Relaxed structures from a DFT study of Ge on In's site in In2O3 (Ia-3)

They can include metastable forms and reference structures, such as a clean host or a free molecule. Learned potentials proposed many of the starting structures, and made any amorphous part.

A periodic cell (GeIn63O96, charge +1), relaxed in HSE06:
160
Lattice="-10.1395 0 10.1395 -10.1395 0 -10.1395 0 -10.1395 -10.1395" pbc="T T T"
In -10.474 -10.12 -17.774
O -8.853 -8.877 -16.952
O -11.646 -8.944 -16.335
In -10.111 -7.58 -15.592
In -7.63 -9.756 -15.238
O -13.632 -8.942 -14.098
O -9.026 -8.566 -14.073
O -11.24 -6.634 -14.03
O -6.265 -9.013 -13.703
In -4.733 -10.134 -12.689
In -12.675 -7.604 -12.673
In -7.608 -7.6 -12.679
In -10.483 -5.069 -12.672
O -11.334 -9.024 -11.71
O -8.951 -6.192 -11.706
O -8.574 -8.95 -11.284
O -14.11 -8.575 -11.317
O -3.962 -8.573 -11.341
O -6.19 -6.636 -11.334
O -11.261 -3.512 -11.333
O -11.718 -6.267 -11.249
In -10.147 -7.606 -10.485
In -12.684 -9.798 -10.143
In -2.545 -9.798 -10.149
In -7.608 -5.413 -10.137
In -12.691 -4.732 -10.134
In -15.239 -7.629 -9.755
In -5.072 -7.602 -9.795
In -10.151 -2.545 -9.797
O -6.642 -8.947 -9.028
O -1.124 -8.561 -8.956
O -13.704 -6.264 -9.012
O -3.503 -6.258 -9.016
O -8.574 -3.874 -9.018
O -11.709 -1.19 -9.03
O -16.954 -8.852 -8.876
O -11.285 -8.574 -8.95
O -9.029 -6.641 -8.946
O -14.112 -3.519 -8.933
O -14.074 -9.025 -8.565
O -3.875 -9.019 -8.572
O -6.263 -6.181 -8.567
O -11.343 -3.962 -8.572
O -8.958 -1.123 -8.56
O -16.497 -6.332 -8.395
In -15.594 -10.11 -7.579
In -5.414 -10.138 -7.606
Ge -17.745 -7.604 -7.604
In -12.68 -7.607 -7.6
In -7.605 -7.604 -7.604
In -2.53 -7.602 -7.608
In -14.875 -5.089 -7.573
In -9.796 -5.071 -7.601
In -4.724 -5.063 -7.603
In -12.675 -2.535 -7.604
In -7.609 -2.529 -7.601
O -8.947 -9.028 -6.641
O -11.336 -6.19 -6.636
O -1.136 -6.184 -6.642
O -16.392 -3.946 -6.647
O -6.259 -3.924 -6.634
O -14.007 -1.108 -6.635
O -16.472 -8.396 -6.356
O -6.181 -8.567 -6.262
O -14.086 -6.648 -6.251
O -3.925 -6.635 -6.258
O -18.536 -6.356 -6.332
O -9.018 -3.502 -6.258
O -11.238 -1.551 -6.274
O -11.707 -8.95 -6.191
O -8.568 -6.262 -6.18
O -13.641 -3.879 -6.177
O -3.499 -3.876 -6.185
O -6.644 -1.135 -6.183
In -10.139 -7.607 -5.413
In -15.199 -2.525 -5.41
In -5.066 -2.525 -5.41
In -7.603 -9.796 -5.07
In -12.665 -5.411 -5.058
In -2.526 -5.41 -5.064
In -17.714 -4.735 -5.089
In -7.604 -4.724 -5.062
In -12.659 -0.337 -5.074
In -15.229 -7.574 -4.734
In -5.064 -7.603 -4.723
In -10.14 -2.536 -4.726
O -13.659 -8.934 -3.971
O -1.564 -3.876 -3.952
O -8.576 -1.178 -3.969
O -9.02 -8.573 -3.873
O -11.248 -6.636 -3.866
O -16.788 -6.252 -3.945
O -6.636 -6.258 -3.924
O -11.698 -3.875 -3.948
O -16.318 -3.501 -3.879
O -6.186 -3.498 -3.875
O -14.089 -1.558 -3.874
O -3.954 -1.563 -3.875
O -6.259 -9.017 -3.502
O -14.02 -6.178 -3.5
O -3.877 -6.185 -3.497
O -19.075 -3.971 -3.518
O -8.942 -3.96 -3.491
O -11.334 -1.116 -3.506
In -12.675 -7.604 -2.534
In -7.603 -7.609 -2.528
In -15.551 -5.059 -2.524
In -10.477 -5.075 -2.518
In -5.411 -5.065 -2.524
In -17.745 -2.535 -2.534
In -12.676 -2.536 -2.535
In -7.605 -2.535 -2.534
In -2.534 -2.533 -2.533
In -14.867 0 -2.535
In -9.799 -0.004 -2.544
O -11.33 -9.031 -1.568
O -3.876 -3.953 -1.562
O -14.015 -3.949 -1.557
O -6.268 -1.11 -1.577
O -8.945 -6.196 -1.505
O -16.415 -1.098 -1.55
O -11.256 -3.506 -1.193
O -19.171 -1.569 -1.189
O -9.024 -1.571 -1.193
O -8.561 -8.957 -1.123
O -6.184 -6.643 -1.135
O -11.691 -6.274 -1.097
O -16.776 -3.867 -1.107
O -6.634 -3.891 -1.099
O -13.646 -1.194 -1.116
O -3.512 -1.194 -1.12
In -10.12 -7.635 -0.334
In -15.215 -2.519 -0.337
In -5.07 -2.534 -0.342
In -7.581 -5.453 0.03
In -12.676 -4.726 0
In -17.776 -0.334 0.021
In -7.606 -0.346 -0.006
In -10.145 -2.544 0.342
O -8.567 -3.934 1.115
O -11.712 -1.193 1.116
O -14.1 -3.491 1.199
O -6.193 -1.567 1.19
O -16.337 -1.505 1.196
O -8.877 -6.813 1.288
O -11.319 -3.97 1.565
O -8.951 -1.145 1.566
In -9.756 -5.099 2.511
In -12.675 -2.535 2.536
In -7.601 -2.54 2.533
In -10.486 -0.006 2.535
O -14.031 -1.1 3.507
O -9.013 -3.564 3.876
O -11.25 -1.578 3.873
O -6.637 -1.195 3.95
In -12.674 -0.343 5.071
In -10.135 -2.551 5.408
O -8.573 -1.203 6.179
O -11.334 -1.121 6.628
In -9.799 -0.01 7.595

A periodic cell (GeIn63O96, charge +1), relaxed in DD-r2SCAN (23.2% exact exchange):
160
Lattice="-10.079 0 10.079 -10.079 0 -10.079 0 -10.079 -10.079" pbc="T T T"
In -10.41 -10.059 -17.667
O -8.798 -8.824 -16.854
O -11.576 -8.889 -16.234
In -10.049 -7.533 -15.498
In -7.587 -9.699 -15.149
O -13.551 -8.886 -14.018
O -8.975 -8.516 -13.987
O -11.169 -6.595 -13.944
O -6.23 -8.964 -13.622
In -4.706 -10.074 -12.614
In -12.599 -7.559 -12.598
In -7.562 -7.557 -12.604
In -10.42 -5.039 -12.596
O -11.269 -8.974 -11.641
O -8.895 -6.153 -11.637
O -14.03 -8.524 -11.253
O -3.941 -8.521 -11.276
O -6.151 -6.598 -11.27
O -11.191 -3.49 -11.267
O -8.524 -8.896 -11.214
O -11.648 -6.233 -11.179
In -10.086 -7.561 -10.422
In -12.609 -9.741 -10.083
In -2.529 -9.74 -10.088
In -7.563 -5.381 -10.078
In -12.615 -4.705 -10.073
In -15.15 -7.586 -9.699
In -5.041 -7.557 -9.737
In -10.089 -2.529 -9.739
O -6.603 -8.891 -8.977
O -13.623 -6.23 -8.963
O -3.482 -6.224 -8.965
O -8.522 -3.849 -8.968
O -11.639 -1.185 -8.979
O -11.215 -8.523 -8.896
O -1.115 -8.509 -8.9
O -8.978 -6.602 -8.891
O -14.031 -3.498 -8.878
O -16.856 -8.797 -8.824
O -13.988 -8.974 -8.516
O -3.849 -8.969 -8.521
O -6.228 -6.141 -8.516
O -11.277 -3.941 -8.521
O -8.901 -1.114 -8.508
O -16.401 -6.295 -8.343
Ge -17.639 -7.559 -7.559
In -12.605 -7.561 -7.557
In -7.56 -7.559 -7.559
In -2.515 -7.558 -7.561
In -9.738 -5.041 -7.556
In -4.697 -5.034 -7.557
In -12.599 -2.52 -7.559
In -7.562 -2.515 -7.557
In -15.499 -10.048 -7.532
In -14.789 -5.06 -7.53
O -8.892 -8.978 -6.602
O -11.27 -6.15 -6.597
O -1.132 -6.145 -6.603
O -16.298 -3.926 -6.61
O -6.223 -3.905 -6.595
O -13.921 -1.099 -6.597
O -16.374 -8.343 -6.321
O -18.422 -6.322 -6.294
O -11.638 -8.895 -6.153
O -6.141 -8.516 -6.227
O -14.005 -6.61 -6.218
O -3.905 -6.596 -6.223
O -8.966 -3.482 -6.224
O -11.167 -1.542 -6.24
O -8.517 -6.228 -6.141
O -13.56 -3.855 -6.139
O -3.478 -3.85 -6.145
O -6.603 -1.132 -6.144
In -10.079 -7.562 -5.381
In -15.11 -2.511 -5.379
In -5.036 -2.51 -5.377
In -17.61 -4.709 -5.059
In -7.557 -9.738 -5.04
In -12.59 -5.379 -5.03
In -2.51 -5.377 -5.035
In -7.558 -4.696 -5.033
In -12.584 -0.335 -5.045
In -5.034 -7.558 -4.696
In -15.139 -7.531 -4.709
In -10.08 -2.522 -4.699
O -13.578 -8.879 -3.951
O -16.69 -6.219 -3.926
O -6.596 -6.223 -3.904
O -11.629 -3.851 -3.928
O -1.555 -3.851 -3.931
O -16.219 -3.481 -3.855
O -3.932 -1.554 -3.85
O -14.008 -1.549 -3.851
O -8.525 -1.174 -3.95
O -8.969 -8.521 -3.848
O -11.178 -6.597 -3.842
O -6.146 -3.477 -3.85
O -6.225 -8.966 -3.481
O -13.935 -6.14 -3.48
O -3.851 -6.145 -3.477
O -18.958 -3.952 -3.498
O -8.887 -3.94 -3.47
O -11.269 -1.108 -3.486
In -12.599 -7.559 -2.52
In -7.558 -7.562 -2.514
In -15.459 -5.03 -2.51
In -10.414 -5.045 -2.504
In -5.378 -5.035 -2.509
In -17.639 -2.52 -2.52
In -12.601 -2.522 -2.521
In -7.56 -2.52 -2.52
In -2.519 -2.518 -2.518
In -14.779 -0.001 -2.522
In -9.742 -0.005 -2.53
O -11.264 -8.979 -1.559
O -3.851 -3.932 -1.554
O -6.233 -1.1 -1.569
O -8.889 -6.155 -1.496
O -13.931 -3.929 -1.549
O -16.319 -1.088 -1.541
O -11.187 -3.486 -1.189
O -19.059 -1.559 -1.184
O -8.974 -1.563 -1.189
O -8.509 -8.9 -1.114
O -6.145 -6.603 -1.131
O -11.621 -6.24 -1.088
O -6.595 -3.866 -1.089
O -16.677 -3.842 -1.099
O -13.565 -1.189 -1.108
O -3.491 -1.189 -1.111
In -10.059 -7.588 -0.33
In -15.125 -2.504 -0.334
In -5.039 -2.518 -0.34
In -7.533 -5.419 0.031
In -12.602 -4.7 0
In -17.668 -0.33 0.02
In -7.562 -0.343 -0.006
In -10.084 -2.53 0.338
O -8.516 -3.908 1.105
O -11.642 -1.19 1.106
O -14.019 -3.471 1.193
O -6.154 -1.558 1.185
O -16.234 -1.496 1.19
O -8.825 -6.776 1.282
O -11.254 -3.95 1.555
O -8.896 -1.135 1.556
In -9.7 -5.07 2.493
In -12.599 -2.52 2.52
In -7.558 -2.525 2.518
In -10.423 -0.006 2.518
In -5.382 0.001 2.517
O -13.945 -1.09 3.485
O -8.964 -3.544 3.85
O -11.18 -1.569 3.847
O -6.598 -1.191 3.929
In -12.597 -0.34 5.04
In -10.074 -2.536 5.374
O -8.522 -1.198 6.139
O -11.268 -1.111 6.589
In -9.74 -0.01 7.55

A periodic cell (GeIn63O96, charge +1), relaxed in r2SCAN:
160
Lattice="-10.1569 0 10.1569 -10.1569 0 -10.1569 0 -10.1569 -10.1569" pbc="T T T"
In -10.492 -10.137 -17.803
O -8.87 -8.893 -16.983
O -11.667 -8.959 -16.36
In -10.127 -7.59 -15.618
In -7.646 -9.775 -15.266
O -13.654 -8.956 -14.125
O -9.044 -8.581 -14.094
O -11.258 -6.647 -14.053
O -6.278 -9.032 -13.726
In -4.741 -10.152 -12.712
In -12.697 -7.618 -12.696
In -7.62 -7.616 -12.702
In -10.501 -5.078 -12.694
O -11.355 -9.042 -11.732
O -8.965 -6.202 -11.728
O -3.97 -8.586 -11.362
O -6.2 -6.65 -11.356
O -11.279 -3.516 -11.353
O -8.588 -8.966 -11.301
O -14.136 -8.589 -11.339
O -11.739 -6.279 -11.267
In -10.164 -7.62 -10.503
In -12.707 -9.816 -10.161
In -2.549 -9.814 -10.166
In -7.621 -5.423 -10.156
In -12.713 -4.741 -10.152
In -15.267 -7.646 -9.774
In -5.08 -7.615 -9.812
In -10.167 -2.549 -9.814
O -6.655 -8.961 -9.045
O -11.302 -8.588 -8.965
O -1.125 -8.574 -8.97
O -9.046 -6.654 -8.961
O -13.727 -6.277 -9.032
O -3.507 -6.271 -9.033
O -8.586 -3.88 -9.036
O -11.73 -1.193 -9.047
O -16.984 -8.869 -8.893
O -14.138 -3.524 -8.949
O -14.095 -9.043 -8.58
O -3.881 -9.037 -8.585
O -6.275 -6.19 -8.581
O -11.363 -3.97 -8.586
O -8.971 -1.124 -8.574
O -16.524 -6.343 -8.409
In -15.619 -10.126 -7.59
Ge -17.775 -7.618 -7.618
In -12.702 -7.62 -7.615
In -7.618 -7.618 -7.617
In -2.534 -7.616 -7.62
In -14.902 -5.098 -7.589
In -9.813 -5.08 -7.615
In -4.733 -5.073 -7.616
In -12.697 -2.539 -7.617
In -7.621 -2.534 -7.616
O -8.962 -9.045 -6.654
O -1.141 -6.193 -6.655
O -16.423 -3.955 -6.661
O -11.356 -6.199 -6.65
O -6.27 -3.934 -6.648
O -14.031 -1.109 -6.649
O -16.5 -8.41 -6.366
O -6.191 -8.581 -6.274
O -14.112 -6.662 -6.265
O -3.934 -6.648 -6.27
O -18.566 -6.366 -6.342
O -9.034 -3.507 -6.27
O -11.256 -1.555 -6.286
O -11.729 -8.965 -6.202
O -8.582 -6.274 -6.19
O -13.663 -3.886 -6.188
O -3.503 -3.881 -6.194
O -6.656 -1.141 -6.192
In -10.157 -7.621 -5.423
In -15.226 -2.53 -5.421
In -5.074 -2.53 -5.419
In -7.616 -9.813 -5.079
In -12.687 -5.421 -5.069
In -2.53 -5.419 -5.073
In -17.746 -4.745 -5.098
In -7.617 -4.732 -5.072
In -12.681 -0.338 -5.084
In -15.256 -7.589 -4.744
In -5.073 -7.616 -4.732
In -10.158 -2.542 -4.734
O -13.681 -8.949 -3.98
O -16.819 -6.265 -3.954
O -11.72 -3.882 -3.957
O -1.568 -3.882 -3.96
O -8.589 -1.183 -3.978
O -9.037 -8.586 -3.879
O -11.266 -6.65 -3.873
O -6.649 -6.27 -3.934
O -16.346 -3.506 -3.886
O -6.195 -3.503 -3.881
O -14.115 -1.562 -3.882
O -3.961 -1.568 -3.881
O -6.272 -9.033 -3.506
O -14.044 -6.189 -3.506
O -3.882 -6.194 -3.503
O -19.107 -3.98 -3.523
O -8.957 -3.968 -3.496
O -11.355 -1.118 -3.511
In -12.697 -7.618 -2.539
In -7.617 -7.62 -2.533
In -15.579 -5.069 -2.53
In -10.495 -5.084 -2.523
In -5.42 -5.074 -2.529
In -17.775 -2.539 -2.539
In -12.699 -2.541 -2.541
In -7.618 -2.539 -2.539
In -2.538 -2.537 -2.537
In -14.892 -0.001 -2.541
In -9.817 -0.005 -2.549
O -11.35 -9.047 -1.572
O -14.04 -3.957 -1.562
O -3.882 -3.96 -1.567
O -16.444 -1.098 -1.555
O -6.28 -1.11 -1.582
O -8.959 -6.204 -1.509
O -11.276 -3.511 -1.197
O -19.205 -1.573 -1.192
O -9.042 -1.576 -1.197
O -8.575 -8.97 -1.124
O -6.193 -6.655 -1.141
O -11.713 -6.287 -1.098
O -16.807 -3.873 -1.109
O -6.647 -3.896 -1.1
O -13.668 -1.197 -1.118
O -3.517 -1.196 -1.121
In -10.138 -7.647 -0.334
In -15.241 -2.524 -0.338
In -5.078 -2.537 -0.344
In -7.591 -5.461 0.031
In -12.699 -4.735 0
In -17.804 -0.334 0.02
In -7.62 -0.347 -0.006
In -10.162 -2.549 0.341
O -8.581 -3.938 1.114
O -11.733 -1.197 1.116
O -14.126 -3.497 1.201
O -6.203 -1.572 1.192
O -16.361 -1.509 1.199
O -8.894 -6.826 1.288
O -11.34 -3.978 1.569
O -8.966 -1.145 1.57
In -9.775 -5.109 2.512
In -12.697 -2.539 2.539
In -7.616 -2.545 2.538
In -10.504 -0.006 2.538
In -5.424 0.001 2.537
O -14.054 -1.101 3.51
O -9.033 -3.57 3.88
O -11.268 -1.582 3.878
O -6.65 -1.199 3.958
In -12.695 -0.344 5.079
In -10.152 -2.555 5.417
O -8.587 -1.206 6.188
O -11.354 -1.122 6.641
In -9.815 -0.01 7.608
